Relaxed structures: amorphous Sb13Te60S27

A learned potential made each cell by melting and quenching, and DFT then relaxed it at 0 K.

A cell of the glass, with its volume free (S26Sb12Te58), relaxed in r2SCAN+rVV10:
96
Lattice="14.6618 0 0 0 14.6618 0 0 0 14.6618" pbc="T T T"
S 0.384 3.58 0.015
Te 6.879 13.364 0.123
S 3.231 11.553 0.233
S 2.731 5.946 0.342
Sb 2.914 8.39 0.331
S 0.931 14.453 0.338
Te 7.665 2.936 0.572
Sb 12.925 4.627 0.885
Te 9.138 12.155 1.187
S 6.809 7.699 1.448
Sb 4.79 5.224 1.554
Te 10.939 0.479 1.958
Te 6.316 0.821 1.974
Te 9.982 5.581 2.072
Te 5.833 9.743 2.268
S 11.744 11.112 2.549
Te 14.452 14.071 2.484
S 3.707 3.254 2.566
Te 13.541 7.57 2.552
Te 10.853 8.204 2.742
Te 0.921 10.908 3.027
Te 13.014 1.862 3.279
Te 8.048 10.703 3.508
S 4.391 6.471 3.731
Te 2.478 8.608 3.721
Te 8.645 1.437 3.804
Te 2.313 13.198 3.85
Te 10.925 12.821 3.957
Te 11.101 4.276 4.274
Sb 2.544 4.721 4.282
S 4.487 11.948 4.487
S 0.858 2.479 4.751
Te 13.617 5.949 4.847
Te 7.294 4.906 4.929
S 7.907 7.23 4.957
S 6.723 1.834 5.457
Te 13.086 13.06 5.706
Te 10.667 0.91 6.024
Te 1.306 7.456 6.041
Te 13.897 10.344 6.048
Sb 6.83 14.14 6.05
Sb 10.093 7.066 6.13
S 3.688 3.765 6.241
Te 3.947 10.425 6.248
Te 7.373 10.459 6.612
Te 0.961 1.171 6.691
Sb 5.289 5.447 6.978
Te 10.026 9.841 6.958
Te 4.404 14.505 7.448
Sb 8.518 3.791 7.496
Te 12.588 4.287 7.578
Te 1.328 11.22 7.559
Te 8.933 14.444 8.027
Te 13.132 1.662 8.057
S 9.036 6.099 8.172
S 6.763 8.85 8.544
S 6.307 3.873 8.607
Te 12.689 8.027 8.653
Te 4.441 11.948 8.664
Te 0.011 6.024 8.899
S 4.785 9.027 8.938
Te 2.031 3.053 9.182
Te 12.717 12.631 9.645
Te 10.115 2.457 10.042
Te 3.993 6.164 10.168
Te 1.849 8.012 10.223
Te 1.391 0.665 10.41
Te 10.684 7.521 10.584
Te 7.294 13.746 10.634
Te 4.197 0.226 10.737
Te 9.441 11.33 10.974
Te 14.214 10.944 11.102
Te 7.085 9.933 11.216
S 13.577 3.696 11.349
Te 2.694 4.238 11.671
Te 8.451 1.226 11.862
S 1.356 12.413 11.885
Te 11.49 14.113 11.895
Sb 11.341 4.616 12.155
Te 0.167 7.092 12.317
Te 7.781 6.628 12.4
Te 11.175 9.569 12.453
Sb 4.231 11.069 12.694
S 4.063 8.584 12.849
S 4.062 14.263 13.082
Sb 13.821 2.099 13.16
S 8.718 4.529 13.191
Te 5.521 3.246 13.365
S 6.573 10.884 13.511
S 12.433 6.305 13.811
S 0.609 8.755 14.041
Te 12.025 12.515 13.997
S 11.538 2.888 14.111
Sb 0.829 12.045 14.309
Te 8.64 8.16 14.488
Te 3.725 1.54 14.568

A cell of the glass, with its volume free (S27Sb14Te60), relaxed in r2SCAN+rVV10:
101
Lattice="14.783 0 0 0 14.783 0 0 0 14.783" pbc="T T T"
S 3.785 11.066 0.021
Te 9.25 7.39 0.33
Te 0.109 10.012 0.443
Te 2.121 4.668 0.534
Te 7.468 11.286 0.624
Sb 5.417 0.175 0.756
Te 7.57 4.24 0.772
Te 13.243 13.576 1.01
S 3.792 1.966 1.219
Sb 2.278 12.775 1.412
Te 9.123 14.324 1.391
S 3.158 7.875 1.542
S 6.871 8.034 1.535
Te 10.902 1.761 1.562
Te 14.419 4.082 1.562
Sb 13.688 7.419 1.897
S 12.104 9.282 2.276
S 4.528 13.222 2.313
Sb 4.208 9.893 2.475
Te 6.348 6.086 2.819
Te 9.29 3.573 2.891
S 11.958 5.861 3.065
S 2.041 10.942 3.083
Sb 10.257 7.917 3.411
Te 7.147 1.013 3.453
Te 11.206 12.849 3.513
S 1.393 14.611 3.465
Te 8.14 10 3.76
S 0.155 7.534 4.133
Te 13.626 11.598 4.103
S 4.779 3.137 4.249
S 6.606 13.549 4.283
Te 3.258 5.011 4.65
Te 3.256 14.671 4.883
Te 8.368 6.121 5.192
Te 3.948 8.632 5.239
Te 0.988 3.606 5.349
Sb 13.021 6.479 5.27
Te 12.334 2.764 5.464
S 11.56 8.483 5.507
Te 9.719 11.479 5.488
Te 14.359 13.72 5.725
Te 10.378 0.791 5.887
Sb 6.407 2.768 6.182
Te 5.115 10.839 6.377
Te 7.614 13.713 6.442
Te 2.626 12.24 6.464
Te 14.598 9.462 6.796
Te 4.869 6.074 6.964
Te 2.003 1.365 7.059
S 5.833 0.572 7.198
S 9.321 2.286 7.532
Te 9.873 5.773 7.612
Te 12.417 12.935 7.626
S 13.013 2.785 7.795
S 4.815 3.771 7.9
Te 8.298 9.658 8.018
Te 1.573 7.764 8.204
Te 14.606 5.549 8.324
Te 10.96 8.272 8.636
Te 2.714 13.855 8.884
Te 6.946 7.165 9.15
Te 13.699 10.87 9.076
Sb 10.961 3.024 9.243
Sb 8.875 14.027 9.532
S 6.741 12.548 9.594
Sb 13.702 0.275 9.738
Te 1.549 2.926 9.846
Te 6.73 4.344 10.081
S 11.354 0.801 10.335
Te 12.809 6.37 10.279
Te 4.724 8.853 10.507
S 10.212 12.24 10.587
S 2.942 1.148 10.708
Sb 5.839 1.384 10.769
Sb 8.508 10.474 10.789
Te 0.308 8.614 10.886
S 10.341 8.678 10.958
S 14.371 2.413 11.132
Te 2.338 10.578 11.152
S 8.258 0.768 11.332
Te 5.227 13.19 11.437
S 13.466 13.254 11.471
Te 3.542 5.134 11.596
Te 8.82 5.435 11.752
Te 0.813 13.527 12.575
Te 1.208 5.965 13.025
Te 13.304 9.746 12.993
S 5.618 2.162 13.091
Te 5.737 8.549 13.058
Te 7.372 13.147 13.291
Te 9.435 3.319 13.362
Sb 3.143 1.857 13.607
Te 5.288 5.811 13.611
S 3.64 14.179 13.736
Te 11.965 6.872 13.86
Sb 2.661 8.967 14.122
Te 10.965 13.445 14.149
Te 14.586 0.725 14.278
Te 12.178 4.099 14.457
Te 9.828 10.195 14.489

A cell of the glass, with its volume free (S27Sb12Te59), relaxed in r2SCAN+rVV10:
98
Lattice="14.7053 0 0 0 14.7053 0 0 0 14.7053" pbc="T T T"
Te 4.071 7.148 0.092
Te 10.012 12.009 0.178
Te 0.914 0.561 0.369
Te 14.544 7.708 0.36
Te 12.623 4.855 0.579
Te 13.424 11.452 0.65
Te 0.412 3.593 0.728
Te 10.936 2.557 0.889
Te 7.297 5.349 0.944
S 10.636 7.557 1.027
Sb 2.974 9.97 1.013
Te 2.622 13.106 1.458
S 13.642 0.335 1.95
S 5.08 10.492 2.247
Sb 9.202 9.408 2.268
Te 4.438 2.269 2.417
Te 2.735 5.641 2.479
Te 8.163 0.823 2.643
Te 13.332 9.739 2.781
S 13.625 13.225 2.758
Te 5.498 14.441 2.758
Sb 10.094 5.956 2.871
S 1.96 9.316 3.111
S 8.007 11.645 3.565
S 11.123 10.257 3.663
Te 9.662 13.383 3.716
Te 14.465 2.956 3.87
S 8.586 7.618 3.935
Te 4.954 6.495 3.984
S 1.937 0.071 4.248
S 12.152 6.496 4.204
Te 4.187 9.556 4.36
Te 6.626 3.944 4.582
Te 0.837 5.349 4.818
Sb 3.146 12.894 5.159
Sb 14.476 14.024 5.464
Te 11.149 1.331 5.598
Te 6.952 10.032 5.818
Sb 4.814 1.471 5.908
Sb 11.257 8.004 5.937
S 2.332 8.024 6.13
S 13.561 8.907 6.143
S 1.011 11.971 6.063
S 12.274 12.429 6.134
S 7.178 0.892 6.341
Te 13.337 2.809 6.542
S 2.27 4.365 6.48
Te 8.464 4.77 6.47
Te 7.186 13.092 6.49
S 3.846 14.166 7.137
Sb 3.859 6.307 7.161
Te 13.05 10.846 7.654
S 11.765 6.145 7.756
Te 0.266 0.811 7.985
Te 10.375 0.132 8.075
Te 5.682 8.89 8.062
Te 4.701 3.155 8.229
Sb 14.297 6.325 8.275
Sb 1.862 9.143 8.328
S 3.863 10.544 8.313
S 10.96 9.97 8.372
Te 8.377 7.138 8.515
Te 7.392 3.04 8.836
Te 6.451 12.703 9.147
Te 10.698 2.692 9.326
Te 1.997 13.329 9.259
S 2.727 7.086 9.353
S 14.428 4.242 9.558
Te 12.747 13.536 9.787
Sb 11.213 7.444 9.901
S 13.748 7.828 10.128
Te 4.153 0.09 10.508
Te 6.807 5.42 10.584
Te 7.979 9.328 10.626
Te 8.548 13.737 10.619
Te 2.767 4.188 11.11
Te 11.23 11.509 11.069
S 11.126 5.188 11.155
Te 7.038 1.327 11.453
Te 0.365 12.841 11.525
Te 1.98 1.658 11.649
Sb 13.443 4.846 11.803
Te 10.889 1.829 11.954
S 9.801 9.146 12.141
Te 1.469 10.138 12.145
S 13.203 2.368 12.219
Te 6.074 7.839 12.23
Te 4.241 10.86 12.541
Te 5.167 4.05 12.566
S 11.151 13.03 13.04
Te 1.869 7.166 13.13
Te 13.126 9.319 13.294
Te 3.812 13.408 13.558
Te 8.911 3.656 14.067
Te 8.335 7.49 14.151
Te 7.323 12.469 14.305
Te 7.769 0.55 14.378
Te 3.492 2.028 14.504

A cell of the glass, with its volume free (S27Sb14Te61), relaxed in r2SCAN+rVV10:
102
Lattice="14.9598 0 0 0 14.9598 0 0 0 14.9598" pbc="T T T"
Te 11.868 12.191 0.086
Te 0.235 4.939 0.224
Te 0.523 8.121 0.295
Te 6.92 8.749 0.501
Te 1.521 10.813 0.621
Te 5.38 4.456 0.691
Te 4.739 12.756 0.836
Te 10.173 14.196 0.755
Sb 0.54 1.778 1.366
S 9.809 2.851 1.44
S 13.067 1.685 1.651
Te 2.95 7.635 1.93
Te 6.978 6.454 2.009
Te 13.962 11.871 2.125
S 7.144 0.676 2.2
Te 13.048 9.244 2.321
S 1.169 14.498 2.307
Te 4.753 0.372 2.4
Te 3.27 4.887 2.431
Te 10.349 10.028 2.396
Te 10.118 5.738 2.607
Sb 7.913 2.859 3.194
Te 12.896 5.549 3.373
Te 3.991 11.124 3.421
S 8.814 12.938 3.621
Sb 12.836 2.117 4.061
Te 6.243 9.726 4.114
Te 9.656 8.017 4.175
S 0.301 2.552 4.349
Te 1.675 7.822 4.608
Sb 0.667 0.028 4.706
S 9.481 1.655 4.672
S 13.192 14.696 4.813
S 5.746 2.565 4.959
Te 1.01 11.779 4.966
Te 4.201 13.764 5.01
Sb 4.308 6.901 5.15
Sb 10.518 12.17 5.176
Sb 8.047 14.682 5.255
Te 12.532 6.864 5.801
Te 7.388 6.012 5.893
Te 3.729 1.362 6.43
S 9.205 10.34 6.394
Te 13.879 10.623 6.393
S 3.547 4.947 6.478
Te 6.94 11.069 6.483
S 9.751 13.848 6.841
Te 10.233 4.523 6.853
Sb 5.756 3.884 7.043
Te 14.501 5.363 7.118
Te 2.834 12.344 7.225
S 4.425 8.261 7.322
Te 12.35 2.768 7.479
Te 0.899 7.735 7.59
S 11.956 9.131 8.096
Te 13.421 12.882 8.139
Sb 6.858 7.706 8.154
Te 1.733 0.239 8.251
S 8.716 3.384 8.283
Te 6.263 0.661 8.482
Sb 3.348 6.609 8.992
Te 1.197 2.984 9.093
Te 10.539 1.661 9.281
S 5.913 5.94 9.489
Te 4.571 13.641 9.579
Te 10.25 11.351 9.742
S 6.713 12.265 9.753
Te 13.262 8.465 9.89
Te 0.212 11.546 9.9
Te 9.506 7.369 10.226
Te 3.752 3.336 10.253
S 3.441 8.733 10.301
Te 11.888 6.037 10.363
Te 12.536 14.884 10.394
Te 7.668 0.974 10.943
Sb 8.035 4.713 11.219
S 6.582 10.893 11.216
S 0.935 6.03 11.282
Te 10.226 13.536 11.465
S 6.315 2.851 11.812
Te 11.637 10.131 11.814
Te 2.919 0.949 11.901
Te 3.01 11.743 11.885
Te 0.244 2.102 11.993
Sb 1.971 8.132 12.199
Te 13.978 12.143 12.344
S 9.923 3.918 12.781
Sb 2.228 4.673 12.93
S 6.913 6.053 12.974
Te 8.38 7.974 13.072
Te 7.79 11.929 13.132
Te 1.453 13.598 13.348
S 3.567 6.724 13.423
S 13.457 8.389 13.5
Te 6.105 14.09 13.58
S 10.657 0.705 13.804
Te 12.714 4.567 14.015
S 14.697 0.81 14.066
Te 4.074 10.296 14.076
Sb 8.788 2.312 14.249
Te 3.819 1.593 14.487
Te 11.83 7.103 14.672

A cell of the glass, with its volume free (S27Sb12Te59), relaxed in r2SCAN+rVV10:
98
Lattice="14.7265 0 0 0 14.7265 0 0 0 14.7265" pbc="T T T"
Te 13.023 2.567 0.089
Te 3.573 7.015 0.4
Te 14.653 8.938 0.414
S 2.002 3.536 0.496
Sb 8.522 5.28 0.48
Te 0.028 0.414 0.64
S 1.378 12.555 0.748
Te 12.441 12.371 1.253
S 3.363 12.636 1.311
S 10.249 6.694 1.61
Te 13.874 4.717 1.7
Te 10.642 10.28 1.735
S 7.739 0.561 1.84
Te 6.92 12.742 2.096
S 8.224 3.961 2.521
Te 6.066 7.138 2.578
Te 1.823 6.904 2.674
Te 5.763 4.365 2.936
Sb 4.153 9.661 2.934
S 6.528 10.277 2.916
S 4.196 1.486 2.954
Te 11.327 1.539 3.002
Te 11.484 5.197 3.028
S 3.323 12.047 3.295
Te 12.753 14.019 3.523
Sb 2.406 0.13 3.891
Te 2.909 4.862 4.157
Te 13.114 8.285 4.205
Te 14.674 10.531 4.199
S 6.777 13.462 4.49
Te 7.902 7.942 4.626
S 0.507 1.507 4.871
Sb 5.716 1.037 4.998
Te 9.611 1.537 5.235
S 10.238 11.335 5.158
S 3.829 9.046 5.354
Te 13.932 4.795 5.625
Te 8.647 5.454 5.602
Te 10.725 9.177 5.939
S 3.651 0.111 6.014
Te 6.549 11.043 6.442
Te 3.415 11.197 6.384
Te 4.495 5.76 6.468
Te 1.383 2.814 6.725
Te 0.371 7.096 6.746
Sb 8.676 12.916 6.818
S 4.674 3.461 6.93
Te 0.616 10.587 6.882
Te 11.636 1.605 7.123
S 12.258 13.238 7.441
Te 12.16 4.331 7.658
Sb 0.003 13.608 7.764
Te 6.616 0.201 8.137
Te 12.311 9.364 8.231
Te 8.903 6.17 8.275
Te 2.049 5.859 8.632
Te 8.147 2.442 8.709
Te 14.596 1.815 8.799
Te 9.234 9.461 8.848
Te 3.187 13.253 8.837
Te 6.338 9.828 8.916
S 9.294 11.956 9.082
Te 6.292 6.504 9.153
Sb 12.016 12.419 9.774
Te 2.894 1.098 9.97
Te 5.902 3.693 10.035
S 14.536 12.88 10.049
Te 2.626 9.315 10.116
S 0.192 5.401 10.348
S 11.291 14.7 10.58
S 11.793 3.681 10.854
Sb 11.916 6.114 10.851
Te 14.629 9.35 10.975
Te 3.53 11.674 11.223
Te 5.307 0.52 11.324
Sb 9.41 3.822 11.79
S 9.596 6.309 11.766
S 3.097 4.222 11.969
S 6.62 4.224 12.272
Sb 0.557 6.903 12.309
S 11.916 9.945 12.401
Te 8.673 10.835 12.545
Te 8.503 0.474 12.57
Te 12.46 14.521 12.677
Te 1.322 0.579 12.787
Te 5.951 8.051 12.889
Sb 0.922 3.462 13.023
S 13.036 6.202 13.069
Te 6.572 12.364 13.49
Te 0.771 11.002 13.559
Te 4.283 0.894 13.924
Te 4.667 10.24 13.967
S 10.007 3.614 14.213
Sb 4.184 4.184 14.173
Te 11.825 8.692 14.337
Te 8.26 8.899 14.401
Te 10.356 13.948 14.435
Te 7.063 1.735 14.662

A cell of the glass, with its volume free (S27Sb14Te61), relaxed in r2SCAN+rVV10:
102
Lattice="14.9805 0 0 0 14.9805 0 0 0 14.9805" pbc="T T T"
Te 11.706 1.288 0.351
Te 6.065 11.829 0.787
Sb 3.418 1.024 0.907
Te 14.821 5.821 0.852
Te 8.072 9.752 0.925
S 1.062 0.064 1.043
Te 12.921 13.73 1.221
Te 6.47 2.421 1.255
Te 10.951 8.076 1.269
Te 13.165 9.971 1.402
Te 10.472 12.325 1.64
Te 8.497 14.251 1.557
Te 6.384 5.129 1.736
Te 2.403 9.737 1.885
Te 9.135 5.471 2.004
S 2.694 2.95 2.235
S 12.49 4.349 2.385
Sb 0.48 1.889 2.655
Te 3.693 7.493 2.689
S 4.237 14.44 2.695
Sb 11.065 2.395 3.022
S 0.275 6.679 3.033
Te 5.498 11.255 3.495
Sb 1.996 13.454 3.505
Te 6.169 8.628 3.645
Te 14.417 9.268 3.827
S 12.69 0.824 4.012
Te 5.664 1.682 4.289
Te 9.783 9.327 4.412
Te 13.951 12.2 4.38
Te 8.023 14.51 4.428
S 1.26 0.55 4.629
Sb 13 5.339 4.586
Te 9.496 6.41 4.602
Te 10.166 12.519 4.785
Te 7.636 3.374 5.204
S 14.851 3.734 5.197
Te 3.496 4.483 5.441
S 3.137 12.707 5.642
S 11.371 3.674 5.662
Te 5.933 5.591 5.726
Sb 13.24 2.089 6.087
S 3.766 8.935 6.325
Te 11.603 9.169 6.44
Sb 1.956 10.695 6.432
Te 4.87 0.961 6.99
Te 13.704 12.362 7.122
Te 7.381 9.796 7.217
S 9.876 12.708 7.326
Te 7.213 14.664 7.48
Te 11.295 14.614 7.706
Te 0.365 14.499 8.062
Te 2.934 4.039 8.17
S 12.806 5.823 8.298
Te 9.252 1.586 8.399
Te 1.269 6.32 8.389
Sb 8.35 5.462 8.502
Te 3.503 7.899 8.477
Te 9.64 8.879 8.526
S 14.465 8.868 8.498
S 2.515 11.264 8.723
Te 6.424 11.658 9.011
S 7.118 3.451 9.229
S 6.646 6.838 9.586
Te 11.679 4.112 9.695
Sb 12.77 7.72 9.905
Sb 0.322 10.85 9.938
Te 1.84 1.748 10.079
Te 13.419 14.474 10.14
S 14.77 3.375 10.35
Te 4.127 14.686 10.261
S 9.875 5.503 10.483
Sb 5.528 4.834 10.634
Te 8.928 13.065 10.687
Te 5.362 10.004 11.013
Te 9.619 2.14 11.384
S 1.536 9.316 11.421
S 14.185 6.694 11.653
S 13.002 10.277 11.672
Te 7.682 8.757 11.833
S 3.93 6.969 11.869
Te 4.513 1.737 12.076
Te 2.396 12.906 12.053
Te 10.668 14.67 12.215
Te 0.461 14.929 12.199
Te 6.686 13.162 12.407
Te 13.896 2.677 12.463
S 6.999 4.94 12.621
Sb 2.12 5.288 12.696
Sb 14.648 8.858 12.975
Te 12.118 5.193 13.49
Te 10.764 7.66 13.535
Te 9.096 10.574 13.468
Te 6.73 0.649 13.592
Te 12.948 12.04 13.648
Sb 5.385 6.321 13.855
S 0.501 3.347 14.077
Te 10.015 3.513 14.162
S 3.858 4.367 14.184
Te 0.699 11.731 14.239
S 1.525 7.005 14.442
Te 3.828 10.354 14.559
